Relaxed crystal structures

Cs3PdF5 (P4/mbm), relaxed in r2SCAN+rVV10:
{"group": "P4/mbm", "cell": {"a": 7.759, "c": 6.603}, "sites": [["Cs", "2a", 0, 0, 0], ["Cs", "4h", 0.1745, 0.6745, 0.5], ["Pd", "2d", 0, 0.5, 0], ["F", "2b", 0, 0, 0.5], ["F", "8k", 0.3703, 0.8703, 0.2045]]}

ZnSc2O4 (Fd-3m), relaxed in r2SCAN+rVV10:
{"group": "Fd-3m", "origin": 2, "cell": {"a": 8.704}, "sites": [["Zn", "8a", 0.125, 0.125, 0.125], ["Sc", "16d", 0.5, 0.5, 0.5], ["O", "32e", 0.2586, 0.2586, 0.2586]]}

SrHf4N6 (Cmcm), relaxed in r2SCAN+rVV10:
{"group": "Cmcm", "cell": {"a": 3.197, "b": 10.65, "c": 16.739}, "sites": [["Sr", "4c", 0, 0.1515, 0.25], ["Hf", "8f", 0, 0.1022, 0.6386], ["Hf", "8f", 0, 0.3685, 0.5469], ["N", "4a", 0, 0, 0], ["N", "4c", 0, 0.8299, 0.25], ["N", "8f", 0, 0.2649, 0.079], ["N", "8f", 0, 0.4738, 0.6495]]}

Cs4P2Se9 (C2/c), relaxed in r2SCAN+rVV10:
{"group": "C2/c", "cell": {"a": 10.09, "b": 10.568, "c": 19.512, "beta": 93.48}, "sites": [["Cs", "8f", 0.034, 0.2511, 0.4756], ["Cs", "8f", 0.1599, 0.096, 0.8281], ["P", "8f", 0.2399, 0.0073, 0.6224], ["Se", "4e", 0, 0.4043, 0.25], ["Se", "8f", 0.0323, 0.4738, 0.8503], ["Se", "8f", 0.1281, 0.1242, 0.1811], ["Se", "8f", 0.1931, 0.2018, 0.646], ["Se", "8f", 0.2495, 0.4636, 0.9869]]}

Cs4P2Se9 (C2/c), relaxed in r2SCAN:
{"group": "C2/c", "cell": {"a": 10.217, "b": 10.819, "c": 19.869, "beta": 93.88}, "sites": [["Cs", "8f", 0.0337, 0.2504, 0.4744], ["Cs", "8f", 0.1613, 0.0981, 0.8263], ["P", "8f", 0.2394, 0.0084, 0.6228], ["Se", "4e", 0, 0.4024, 0.25], ["Se", "8f", 0.0348, 0.4791, 0.8488], ["Se", "8f", 0.1296, 0.1205, 0.1802], ["Se", "8f", 0.1903, 0.1984, 0.6443], ["Se", "8f", 0.2476, 0.464, 0.9841]]}

SbSe2 (C2/m), relaxed in r2SCAN+rVV10:
{"group": "C2/m", "cell": {"a": 16.319, "b": 4.06, "c": 12.188, "beta": 125.35}, "sites": [["Sb", "4i", 0.1191, 0, 0.4163], ["Sb", "4i", 0.1879, 0, 0.076], ["Se", "4i", 0.1635, 0, 0.8455], ["Se", "4i", 0.2913, 0, 0.6509], ["Se", "4i", 0.4119, 0, 0.4441], ["Se", "4i", 0.4672, 0, 0.0652]]}

Sb2Se3 (Pnma), relaxed in r2SCAN+rVV10:
{"group": "Pnma", "cell": {"a": 12.013, "b": 3.989, "c": 11.605}, "sites": [["Sb", "4c", 0.5303, 0.25, 0.1709], ["Sb", "4c", 0.6448, 0.75, 0.4615], ["Se", "4c", 0.6279, 0.75, 0.0542], ["Se", "4c", 0.7104, 0.25, 0.306], ["Se", "4c", 0.5531, 0.25, 0.6286]]}
